Relaxed structures from a DFT study of In(NMe2)3 adsorbed on α-cristobalite SiO2(101) with 4.9 single silanols per nm²

They can include metastable forms and reference structures, such as a clean host or a free molecule. Learned potentials proposed many of the starting structures, and made any amorphous part.

A slab (C6H34InN3O64Si32), relaxed in r2SCAN+rVV10 with the first 40 atoms held:
140
Lattice="12.8567 0 0 -2.0524 12.6918 0 0 0 32" pbc="T T F"
H 7.08 2.814 5
H 3.353 5.987 5
H -0.375 9.16 5
H 8.755 12.333 5
H 1.73 0.184 5.474
H 10.859 3.357 5.474
H 7.132 6.53 5.474
H 3.405 9.703 5.474
O 5.86 1.102 6.332
O 2.133 4.275 6.332
O 11.262 7.448 6.332
O 7.535 10.621 6.332
Si 6.589 2.542 6.355
Si 2.862 5.715 6.355
Si -0.866 8.888 6.355
Si 8.264 12.061 6.355
Si 2.254 0.294 6.843
O 9.267 0.518 6.773
Si 11.383 3.467 6.843
O 5.539 3.691 6.773
Si 7.656 6.64 6.843
O 1.812 6.864 6.773
Si 3.929 9.813 6.843
O 10.941 10.037 6.773
O 0 2.816 6.898
O 9.129 5.989 6.898
O 5.402 9.162 6.898
O 1.675 12.335 6.898
Si 5.232 0.017 7.345
O 2.383 1.84 7.29
Si 1.505 3.19 7.345
O 11.512 5.013 7.29
Si 10.634 6.363 7.345
O 7.785 8.186 7.29
Si 6.907 9.536 7.345
O 4.058 11.358 7.29
O 7.806 2.577 7.414
O 4.078 5.75 7.414
O 0.351 8.923 7.414
O 9.48 12.096 7.414
Si 5.387 4.898 7.842
Si 10.769 11.229 7.844
Si 9.111 1.717 7.855
O 10.407 2.678 7.861
O 6.679 5.859 7.861
Si 1.648 8.067 7.862
O 2.951 9.023 7.858
O -0.779 12.186 7.871
O 5.235 0.667 8.833
O 10.672 7.091 8.772
O 6.945 10.193 8.816
O 1.461 3.719 8.875
O 8.957 1.127 9.349
O 10.503 10.566 9.29
O 5.263 4.334 9.352
O 1.482 7.536 9.381
O 9.292 5.386 10.16
Si 9.998 6.841 10.202
O 5.326 8.683 10.224
Si 6.238 10.019 10.244
Si 4.607 0.514 10.308
O 1.661 11.851 10.326
Si 0.83 3.734 10.367
O -0.053 5.063 10.546
O 8.864 7.963 10.492
O 5.302 11.29 10.554
O 3.693 1.798 10.687
O -0.075 2.437 10.71
Si 5.765 4.698 10.849
Si 10.961 10.777 10.819
Si 9.474 1.399 10.867
Si 1.9 7.8 10.928
O -0.383 10.228 10.99
O 5.817 6.284 11.116
O 10.919 0.807 11.184
O 9.532 2.983 11.16
O 7.217 4.12 11.213
O 3.369 7.186 11.232
O 2.047 9.393 11.238
O -1.867 12.324 11.183
Si 8.804 4.396 11.349
O 11.141 6.982 11.318
Si 1.112 10.701 11.333
O 5.771 0.481 11.43
O 2.096 3.805 11.41
Si 4.918 7.6 11.359
O 7.372 9.946 11.401
Si 12.515 1.111 11.64
Si 3.438 2.983 11.747
Si 8.669 9.021 11.697
O 8.374 0.69 11.847
O 4.696 3.994 11.836
Si -0.441 6.068 11.793
O 9.976 9.966 11.818
Si 5.081 12.355 11.751
O 0.835 7.101 11.913
H 1.922 0.44 12.285
O 1.441 1.279 12.306
O 9.169 5.08 12.783
O 5.221 8.224 12.838
O 1.078 11.361 12.836
H 10.137 5.157 12.978
O -0.852 5.286 13.099
H 6.152 8.186 13.108
O 8.311 8.239 13.085
H 8.683 7.351 13.188
H 5.044 10.654 13.211
H 1.932 11.581 13.224
O 4.828 11.593 13.167
O 3.397 2.495 13.353
H 11.073 3.188 13.371
N 12.107 1.348 13.458
H 10.015 1.752 13.476
H 2.387 5.107 13.519
H 8.916 12.247 13.598
C 10.955 2.199 13.809
H 4.154 2.839 13.839
H 10.659 12.025 13.817
H 0.13 4.574 13.949
C 9.819 12.687 14.032
In 1.239 2.066 14.261
C 2.008 5.124 14.538
N 0.867 4.195 14.666
H 1.668 6.14 14.753
H 10.899 2.291 14.897
H 11.746 0.072 15.115
H 2.807 4.863 15.235
H -0.807 11.913 15.613
H 0.95 12.113 15.624
N 1.866 1.197 16.018
C 0.227 4.35 15.988
H 12.21 3.703 16.056
H -0.099 5.385 16.113
C 0.011 12.452 16.091
H 3.961 1.631 16.201
C 2.98 1.879 16.648
H 2.858 2.965 16.604
H 0.917 4.088 16.79
H 0.045 12.136 17.143
H 3.044 1.603 17.71

A slab (C6H34InN3O64Si32), relaxed in r2SCAN+rVV10 with the first 40 atoms held:
140
Lattice="12.8567 0 0 -2.0524 12.6918 0 0 0 32" pbc="T T F"
H 7.08 2.814 5
H 3.353 5.987 5
H -0.375 9.16 5
H 8.755 12.333 5
H 1.73 0.184 5.474
H 10.859 3.357 5.474
H 7.132 6.53 5.474
H 3.405 9.703 5.474
O 5.86 1.102 6.332
O 2.133 4.275 6.332
O 11.262 7.448 6.332
O 7.535 10.621 6.332
Si 6.589 2.542 6.355
Si 2.862 5.715 6.355
Si -0.866 8.888 6.355
Si 8.264 12.061 6.355
Si 2.254 0.294 6.843
O 9.267 0.518 6.773
Si 11.383 3.467 6.843
O 5.539 3.691 6.773
Si 7.656 6.64 6.843
O 1.812 6.864 6.773
Si 3.929 9.813 6.843
O 10.941 10.037 6.773
O 0 2.816 6.898
O 9.129 5.989 6.898
O 5.402 9.162 6.898
O 1.675 12.335 6.898
Si 5.232 0.017 7.345
O 2.383 1.84 7.29
Si 1.505 3.19 7.345
O 11.512 5.013 7.29
Si 10.634 6.363 7.345
O 7.785 8.186 7.29
Si 6.907 9.536 7.345
O 4.058 11.358 7.29
O 7.806 2.577 7.414
O 4.078 5.75 7.414
O 0.351 8.923 7.414
O 9.48 12.096 7.414
Si 1.644 8.063 7.849
Si 9.103 1.716 7.858
O 10.407 2.672 7.867
Si 5.379 4.9 7.86
O 6.691 5.838 7.862
O 2.949 9.015 7.865
Si 10.78 11.238 7.854
O -0.776 12.196 7.863
O 5.251 0.642 8.834
O 1.544 3.815 8.828
O 10.649 6.986 8.832
O 6.98 10.174 8.816
O 1.372 7.478 9.327
O 8.892 1.161 9.365
O 5.192 4.406 9.393
O 10.602 10.676 9.359
O 5.476 8.464 10.112
O 0.021 2.161 10.207
Si 0.832 3.564 10.244
Si 6.255 9.875 10.227
O 1.701 11.689 10.246
Si 4.588 0.387 10.279
O 9.196 5.327 10.27
Si 9.971 6.761 10.27
O -0.181 4.784 10.544
O 5.238 11.106 10.493
O 3.608 1.631 10.621
O 8.961 7.964 10.6
Si 1.903 7.672 10.845
Si 9.312 1.322 10.92
Si 5.585 4.656 10.946
Si 11.039 10.887 10.904
O 3.373 7.055 10.976
O 10.809 0.781 11.171
O 2.003 9.237 11.227
O -0.349 10.295 11.196
O 9.367 2.892 11.34
O 7.055 4.036 11.253
O -1.726 12.457 11.289
O 5.736 0.344 11.417
Si 12.36 1.147 11.37
O 1.96 3.553 11.405
Si 8.621 4.311 11.388
O 5.697 6.186 11.433
O 11.13 6.756 11.403
Si 4.859 7.614 11.381
O 7.387 9.895 11.387
Si 1.214 10.631 11.384
Si -0.397 5.887 11.71
Si 4.996 12.121 11.729
O 8.294 0.475 11.847
Si 3.321 2.747 11.754
O 0.873 6.875 11.826
Si 8.721 9.076 11.768
O 9.982 10.096 11.833
O 4.53 3.818 11.854
O 4.958 8.472 12.695
O -0.257 1.881 12.815
O 8.94 5.028 12.865
O 1.505 11.285 12.851
H 9.893 5.168 13.021
H 4.834 10.268 12.973
O -0.757 5.096 13.097
H 2.429 11.219 13.14
O 4.692 11.249 13.061
H 0.647 1.826 13.154
O 3.017 2.025 13.184
H -0.472 4.174 13.154
O 8.487 8.344 13.19
H 3.379 1.141 13.313
H 5.659 7.639 13.784
H 9.216 7.99 13.78
H 7.37 2.725 13.9
H 4.686 5.504 13.949
H 5.854 3.626 14.069
C 6.683 3.19 14.628
In 7.796 6.024 14.707
N 5.87 7.085 14.684
C 4.739 6.144 14.828
H 3.807 6.712 14.895
H 10.7 5.369 15.145
H 6.274 2.373 15.241
N 9.502 7.113 15.271
N 7.325 4.169 15.489
H 6.551 8.89 15.514
H 9.191 3.1 15.566
H 11.565 6.837 15.578
H 4.866 5.524 15.716
C 10.624 6.292 15.719
C 5.831 8.109 15.746
H 4.835 8.557 15.777
H 8.63 8.97 15.767
C 8.415 3.54 16.217
C 9.371 8.271 16.152
H 10.33 8.802 16.193
H 6.054 7.674 16.723
H 8.021 2.72 16.833
H 10.553 6.025 16.784
H 8.898 4.252 16.891
H 9.104 8.006 17.186

A slab (C6H34InN3O64Si32), relaxed in r2SCAN+rVV10 with the first 40 atoms held:
140
Lattice="12.8567 0 0 -2.0524 12.6918 0 0 0 32" pbc="T T F"
H 7.08 2.814 5
H 3.353 5.987 5
H -0.375 9.16 5
H 8.755 12.333 5
H 1.73 0.184 5.474
H 10.859 3.357 5.474
H 7.132 6.53 5.474
H 3.405 9.703 5.474
O 5.86 1.102 6.332
O 2.133 4.275 6.332
O 11.262 7.448 6.332
O 7.535 10.621 6.332
Si 6.589 2.542 6.355
Si 2.862 5.715 6.355
Si -0.866 8.888 6.355
Si 8.264 12.061 6.355
Si 2.254 0.294 6.843
O 9.267 0.518 6.773
Si 11.383 3.467 6.843
O 5.539 3.691 6.773
Si 7.656 6.64 6.843
O 1.812 6.864 6.773
Si 3.929 9.813 6.843
O 10.941 10.037 6.773
O 0 2.816 6.898
O 9.129 5.989 6.898
O 5.402 9.162 6.898
O 1.675 12.335 6.898
Si 5.232 0.017 7.345
O 2.383 1.84 7.29
Si 1.505 3.19 7.345
O 11.512 5.013 7.29
Si 10.634 6.363 7.345
O 7.785 8.186 7.29
Si 6.907 9.536 7.345
O 4.058 11.358 7.29
O 7.806 2.577 7.414
O 4.078 5.75 7.414
O 0.351 8.923 7.414
O 9.48 12.096 7.414
Si 9.108 1.72 7.842
Si 5.371 4.89 7.845
Si 1.654 8.062 7.849
O 10.405 2.681 7.864
O 6.68 5.841 7.865
O 2.952 9.024 7.863
Si 10.784 11.239 7.854
O -0.775 12.197 7.863
O 5.243 0.702 8.796
O 1.542 3.854 8.813
O 6.878 10.189 8.833
O 10.643 6.942 8.855
O 8.961 1.104 9.327
O 5.122 4.294 9.321
O 1.493 7.456 9.337
O 10.632 10.667 9.362
O 0.101 2.22 10.247
Si 4.609 0.473 10.255
Si 0.903 3.628 10.27
Si 10.056 6.795 10.35
O 5.584 8.511 10.347
Si 6.3 9.959 10.326
O 1.819 11.725 10.262
O 9.189 5.445 10.5
O 3.574 1.654 10.609
O -0.106 4.838 10.621
O 9.101 8.063 10.644
Si 9.471 1.371 10.835
Si 5.702 4.467 10.819
Si 2.026 7.695 10.849
O 5.26 11.119 10.774
O 7.162 3.785 10.9
Si -1.696 10.911 10.878
O 10.932 0.747 11.126
O 3.49 7.057 11.084
O 2.162 9.271 11.15
O -0.233 10.28 11.127
O 9.595 2.941 11.164
O 5.875 6.028 11.195
O -1.568 12.484 11.209
O 5.826 0.543 11.309
Si 12.478 1.146 11.36
O 2.068 3.634 11.388
Si 8.639 4.227 11.403
O 11.254 6.823 11.435
Si 5.036 7.396 11.393
O 7.524 10.039 11.385
Si 1.325 10.634 11.356
O 8.413 0.641 11.814
Si 3.379 2.767 11.78
O 4.693 3.722 11.844
Si -0.276 5.955 11.787
O 0.981 6.97 11.843
Si 8.841 9.192 11.769
Si 5.053 12.361 11.797
O 10.112 10.185 11.878
O -0.164 1.79 12.848
O 5.21 7.938 12.916
O 1.578 11.21 12.857
O 8.633 4.623 12.972
H 2.507 11.371 13.076
H 0.755 1.805 13.155
O 3.059 2.095 13.207
H -0.507 4.286 13.237
O -0.437 5.246 13.236
H 6.122 8.075 13.2
O 8.48 8.507 13.209
O 4.744 11.976 13.326
H 8.429 3.835 13.543
H 8.996 7.737 13.466
H 9.815 1.182 13.774
H 3.814 1.742 13.778
H 10.391 2.749 14.344
In 6.868 0.906 14.599
C 9.721 1.913 14.577
N 8.343 2.395 14.695
H 6.322 10.787 14.747
N 4.872 1.389 15.061
H 5.103 3.477 15.193
H 2.26 12.051 15.224
H 10.093 1.455 15.508
C 4.157 0.31 15.736
H 3.077 0.504 15.718
H 8.928 4.117 15.748
C 6.519 11.168 15.747
H 7.408 11.798 15.719
C 4.648 2.657 15.752
H 3.572 2.864 15.806
C 8.239 3.27 15.864
H 7.232 3.676 15.959
H 4.541 11.388 16.153
N 5.366 11.983 16.183
H 6.695 10.338 16.437
H 4.443 0.196 16.797
H 5.039 2.671 16.783
H 8.505 2.773 16.811
C 5.532 12.497 17.549
H 8.46 0.453 17.575
H 6.709 0.388 17.835
H 5.677 11.687 18.271

A slab (C6H34InN3O64Si32), relaxed in r2SCAN+rVV10 with the first 40 atoms held:
140
Lattice="12.8567 0 0 -2.0524 12.6918 0 0 0 32" pbc="T T F"
H 7.08 2.814 5
H 3.353 5.987 5
H -0.375 9.16 5
H 8.755 12.333 5
H 1.73 0.184 5.474
H 10.859 3.357 5.474
H 7.132 6.53 5.474
H 3.405 9.703 5.474
O 5.86 1.102 6.332
O 2.133 4.275 6.332
O 11.262 7.448 6.332
O 7.535 10.621 6.332
Si 6.589 2.542 6.355
Si 2.862 5.715 6.355
Si -0.866 8.888 6.355
Si 8.264 12.061 6.355
Si 2.254 0.294 6.843
O 9.267 0.518 6.773
Si 11.383 3.467 6.843
O 5.539 3.691 6.773
Si 7.656 6.64 6.843
O 1.812 6.864 6.773
Si 3.929 9.813 6.843
O 10.941 10.037 6.773
O 0 2.816 6.898
O 9.129 5.989 6.898
O 5.402 9.162 6.898
O 1.675 12.335 6.898
Si 5.232 0.017 7.345
O 2.383 1.84 7.29
Si 1.505 3.19 7.345
O 11.512 5.013 7.29
Si 10.634 6.363 7.345
O 7.785 8.186 7.29
Si 6.907 9.536 7.345
O 4.058 11.358 7.29
O 7.806 2.577 7.414
O 4.078 5.75 7.414
O 0.351 8.923 7.414
O 9.48 12.096 7.414
Si 5.375 4.885 7.849
Si 9.105 1.719 7.857
O 10.407 2.677 7.862
O 6.677 5.846 7.865
Si 1.65 8.069 7.862
O 2.958 9.013 7.865
Si 10.782 11.239 7.854
O -0.778 12.199 7.861
O 5.252 0.694 8.792
O 1.545 3.831 8.827
O 10.665 7.007 8.821
O 6.882 10.194 8.82
O 5.17 4.261 9.325
O 8.929 1.169 9.368
O 1.462 7.553 9.399
O 10.609 10.669 9.356
Si 4.561 0.471 10.224
O 9.137 5.405 10.239
Si 9.955 6.802 10.246
O 1.746 11.742 10.245
O 0.002 2.265 10.263
Si 0.873 3.627 10.271
O 5.419 8.603 10.296
Si 6.216 10.02 10.28
O 3.521 1.683 10.49
O 8.978 8.044 10.55
O -0.066 4.917 10.569
O 5.234 11.249 10.627
Si 9.376 1.411 10.91
Si 5.615 4.512 10.86
Si 1.928 7.839 10.926
Si 11.086 10.919 10.889
O 7.097 3.943 11.143
O 5.707 6.097 11.13
O 10.845 0.816 11.199
O 3.367 7.18 11.239
O -0.305 10.334 11.179
O -1.691 12.501 11.22
O 5.748 0.603 11.306
O 9.494 2.991 11.254
Si 12.397 1.183 11.391
O 1.997 3.602 11.435
Si 8.633 4.349 11.369
O 11.114 6.792 11.382
Si 4.949 7.494 11.383
O 2.032 9.372 11.356
O 7.416 10.027 11.366
Si 1.236 10.811 11.501
Si 3.325 2.706 11.728
Si -0.39 5.993 11.718
Si 8.732 9.16 11.702
O 4.574 3.739 11.831
O 10.006 10.146 11.828
Si 4.963 12.395 11.759
O 8.324 0.651 11.87
O 0.831 7.08 11.926
O 8.841 5.05 12.832
O -0.175 1.845 12.858
O 5.281 8.019 12.879
O 1.521 11.499 12.89
H 3.281 0.917 13.097
O 3.03 1.863 13.086
H 6.209 8.197 13.095
O 8.358 8.387 13.093
H 0.741 1.768 13.163
H -0.292 4.348 13.242
H 9.726 4.981 13.209
O -0.632 5.248 13.154
H 8.74 7.51 13.216
O 4.577 11.748 13.19
H 3.606 11.656 13.261
H 2.818 5.151 13.54
H 3.546 9.084 13.796
H 3.62 6.653 14.029
H 1.552 10.283 14.054
H -1.157 10.078 14.236
C 3.081 5.783 14.401
In 0.669 7.614 14.481
H 10.06 9.491 14.487
N 11.538 8.019 14.658
C 3.206 9.331 14.796
C 11.093 9.391 14.831
N 1.745 9.551 14.792
H 1.029 4.23 15.029
H 3.775 5.204 15.026
H 9.67 7.186 15.149
H 3.724 10.238 15.118
H 11.035 6.063 15.248
N 1.927 6.174 15.196
C 10.728 7.094 15.432
H 3.456 8.515 15.475
C 1.291 5.002 15.772
H 11.113 9.721 15.884
C 1.324 10.106 16.094
H 0.262 10.333 16.084
H 0.384 5.268 16.32
H 1.88 11.025 16.296
H 1.982 4.526 16.481
H 10.771 7.278 16.518
H 1.538 9.39 16.891

A slab (C6H34InN3O64Si32), relaxed in r2SCAN+rVV10 with the first 40 atoms held:
140
Lattice="12.8567 0 0 -2.0524 12.6918 0 0 0 32" pbc="T T F"
H 7.08 2.814 5
H 3.353 5.987 5
H -0.375 9.16 5
H 8.755 12.333 5
H 1.73 0.184 5.474
H 10.859 3.357 5.474
H 7.132 6.53 5.474
H 3.405 9.703 5.474
O 5.86 1.102 6.332
O 2.133 4.275 6.332
O 11.262 7.448 6.332
O 7.535 10.621 6.332
Si 6.589 2.542 6.355
Si 2.862 5.715 6.355
Si -0.866 8.888 6.355
Si 8.264 12.061 6.355
Si 2.254 0.294 6.843
O 9.267 0.518 6.773
Si 11.383 3.467 6.843
O 5.539 3.691 6.773
Si 7.656 6.64 6.843
O 1.812 6.864 6.773
Si 3.929 9.813 6.843
O 10.941 10.037 6.773
O 0 2.816 6.898
O 9.129 5.989 6.898
O 5.402 9.162 6.898
O 1.675 12.335 6.898
Si 5.232 0.017 7.345
O 2.383 1.84 7.29
Si 1.505 3.19 7.345
O 11.512 5.013 7.29
Si 10.634 6.363 7.345
O 7.785 8.186 7.29
Si 6.907 9.536 7.345
O 4.058 11.358 7.29
O 7.806 2.577 7.414
O 4.078 5.75 7.414
O 0.351 8.923 7.414
O 9.48 12.096 7.414
Si 1.644 8.063 7.85
Si 9.103 1.716 7.858
O 10.407 2.672 7.867
Si 5.379 4.9 7.86
O 6.691 5.838 7.862
O 2.949 9.015 7.865
Si 10.78 11.238 7.854
O -0.776 12.196 7.863
O 5.251 0.643 8.834
O 1.544 3.817 8.828
O 10.649 6.989 8.831
O 6.979 10.176 8.815
O 1.37 7.48 9.329
O 8.892 1.163 9.365
O 5.195 4.404 9.393
O 10.601 10.677 9.359
O 5.478 8.465 10.112
O 0.027 2.16 10.208
Si 0.836 3.564 10.244
Si 6.255 9.877 10.226
O 1.707 11.685 10.246
Si 4.59 0.386 10.28
O 9.2 5.329 10.27
Si 9.972 6.765 10.269
O -0.181 4.782 10.545
O 5.238 11.107 10.493
O 3.607 1.627 10.622
O 8.96 7.967 10.598
Si 1.903 7.67 10.846
Si 9.315 1.324 10.92
Si 5.589 4.654 10.946
Si 11.04 10.887 10.905
O 3.375 7.055 10.972
O 10.812 0.783 11.17
O 2.001 9.234 11.234
O -0.348 10.295 11.193
O 9.372 2.894 11.34
O 7.061 4.039 11.257
O -1.725 12.457 11.291
O 5.738 0.345 11.417
Si 12.363 1.147 11.37
O 1.966 3.556 11.402
Si 8.627 4.314 11.389
O 5.698 6.185 11.431
O 11.135 6.764 11.398
Si 4.86 7.614 11.38
O 7.388 9.899 11.385
Si 1.215 10.63 11.385
Si -0.398 5.887 11.708
Si 4.997 12.123 11.73
O 8.296 0.477 11.847
Si 3.324 2.747 11.753
O 0.876 6.869 11.828
Si 8.721 9.078 11.766
O 9.983 10.096 11.834
O 4.538 3.811 11.854
O 4.96 8.468 12.696
O -0.254 1.883 12.815
O 8.954 5.033 12.864
O 1.504 11.287 12.851
H 9.911 5.151 13.021
H 4.836 10.271 12.975
O -0.772 5.095 13.092
H 2.427 11.222 13.141
O 4.695 11.252 13.062
H 0.651 1.829 13.153
O 3.016 2.025 13.184
H -0.484 4.174 13.153
O 8.485 8.342 13.186
H 3.375 1.14 13.312
H 5.666 7.625 13.78
H 9.214 8.014 13.795
H 7.508 2.727 13.947
H 4.745 5.455 13.917
H 5.972 3.603 14.053
C 6.789 3.19 14.645
In 7.828 6.049 14.706
N 5.878 7.064 14.675
C 4.769 6.094 14.799
H 3.822 6.638 14.853
H 10.757 5.47 15.144
H 6.376 2.376 15.257
N 9.508 7.177 15.277
N 7.386 4.195 15.51
H 6.509 8.872 15.542
H 11.578 6.961 15.584
H 9.273 3.172 15.652
H 4.899 5.475 15.686
C 10.653 6.388 15.722
C 5.802 8.072 15.75
H 4.796 8.5 15.77
H 8.588 9.011 15.761
C 9.343 8.332 16.155
H 10.288 8.888 16.202
C 8.47 3.603 16.276
H 6.017 7.628 16.725
H 10.59 6.114 16.786
H 8.079 2.784 16.895
H 8.92 4.336 16.95
H 9.074 8.063 17.188

A slab (C6H34InN3O64Si32), relaxed in r2SCAN+rVV10 with the first 40 atoms held:
140
Lattice="12.8567 0 0 -2.0524 12.6918 0 0 0 32" pbc="T T F"
H 7.08 2.814 5
H 3.353 5.987 5
H -0.375 9.16 5
H 8.755 12.333 5
H 1.73 0.184 5.474
H 10.859 3.357 5.474
H 7.132 6.53 5.474
H 3.405 9.703 5.474
O 5.86 1.102 6.332
O 2.133 4.275 6.332
O 11.262 7.448 6.332
O 7.535 10.621 6.332
Si 6.589 2.542 6.355
Si 2.862 5.715 6.355
Si -0.866 8.888 6.355
Si 8.264 12.061 6.355
Si 2.254 0.294 6.843
O 9.267 0.518 6.773
Si 11.383 3.467 6.843
O 5.539 3.691 6.773
Si 7.656 6.64 6.843
O 1.812 6.864 6.773
Si 3.929 9.813 6.843
O 10.941 10.037 6.773
O 0 2.816 6.898
O 9.129 5.989 6.898
O 5.402 9.162 6.898
O 1.675 12.335 6.898
Si 5.232 0.017 7.345
O 2.383 1.84 7.29
Si 1.505 3.19 7.345
O 11.512 5.013 7.29
Si 10.634 6.363 7.345
O 7.785 8.186 7.29
Si 6.907 9.536 7.345
O 4.058 11.358 7.29
O 7.806 2.577 7.414
O 4.078 5.75 7.414
O 0.351 8.923 7.414
O 9.48 12.096 7.414
Si 5.378 4.89 7.849
Si 1.651 8.065 7.85
Si 10.777 11.238 7.85
Si 9.107 1.718 7.856
O 10.407 2.678 7.862
O 6.679 5.849 7.864
O 2.955 9.018 7.864
O -0.776 12.191 7.865
O 5.229 0.691 8.81
O 1.532 3.827 8.825
O 10.671 7 8.826
O 6.908 10.171 8.83
O 5.192 4.3 9.341
O 1.468 7.477 9.345
O 10.55 10.657 9.34
O 8.949 1.149 9.361
O 0.087 2.149 10.246
O 9.197 5.335 10.223
O 1.759 11.688 10.188
Si 4.574 0.426 10.261
Si 0.871 3.569 10.267
Si 9.992 6.746 10.259
O 5.473 8.541 10.297
Si 6.263 9.961 10.293
O -0.153 4.779 10.595
O 8.975 7.951 10.595
O 3.555 1.621 10.654
O 5.269 11.166 10.659
Si 9.406 1.359 10.903
Si 5.664 4.517 10.873
Si 1.935 7.707 10.877
Si 11.081 10.841 10.858
O -0.305 10.215 11.021
O 7.137 3.91 11.138
O 10.881 0.76 11.185
O 5.79 6.09 11.221
O 3.4 7.08 11.158
O 9.528 2.933 11.27
O 2.063 9.266 11.252
Si 1.227 10.665 11.341
O -1.666 12.401 11.261
O 5.756 0.452 11.359
Si 12.44 1.104 11.387
O 2.012 3.597 11.406
Si 8.681 4.298 11.363
O 11.142 6.749 11.401
Si 4.95 7.456 11.377
O 7.456 9.954 11.39
Si -0.377 5.903 11.737
Si 8.764 9.077 11.74
O 8.345 0.605 11.849
Si 3.34 2.749 11.809
O 4.617 3.757 11.837
O 0.876 6.925 11.832
O 10.053 10.049 11.84
Si 5.015 12.283 11.825
O 8.897 5.005 12.826
O 1.391 11.329 12.768
O -0.13 1.772 12.853
O 5.161 8.053 12.889
H 0.805 1.795 13.11
H 6.081 8.249 13.118
H 6.25 1.769 13.243
H 9.808 4.976 13.151
O -0.685 5.179 13.169
H 8.679 7.408 13.219
O 8.426 8.337 13.159
O 4.697 11.656 13.248
O 3.027 2.129 13.258
H -0.345 4.283 13.273
H 3.989 9.563 13.813
H 3.784 1.745 13.87
H 1.744 8.723 13.895
H -0.566 11.266 14.122
In 2.799 11.807 14.146
C 6.122 1.881 14.316
H 5.998 2.952 14.515
H 2.961 7.622 14.574
C 2.462 8.587 14.702
N 3.446 9.678 14.674
N 4.926 1.165 14.779
H 7.042 1.545 14.81
H -0.102 9.817 15.01
C -0.329 10.877 15.107
H 5.198 10.327 15.621
N 0.85 11.589 15.637
H 0.618 12.579 15.626
H 1.935 8.585 15.656
H 4.893 8.581 15.772
C 4.426 9.571 15.766
H -1.187 10.994 15.778
C 4.685 1.541 16.166
H 4.615 2.633 16.241
H 3.744 1.144 16.549
H 3.93 9.731 16.725
H 5.488 1.225 16.85
C 1.131 11.199 17.023
H 1.355 10.133 17.051
H 1.995 11.743 17.403
H 0.277 11.382 17.685
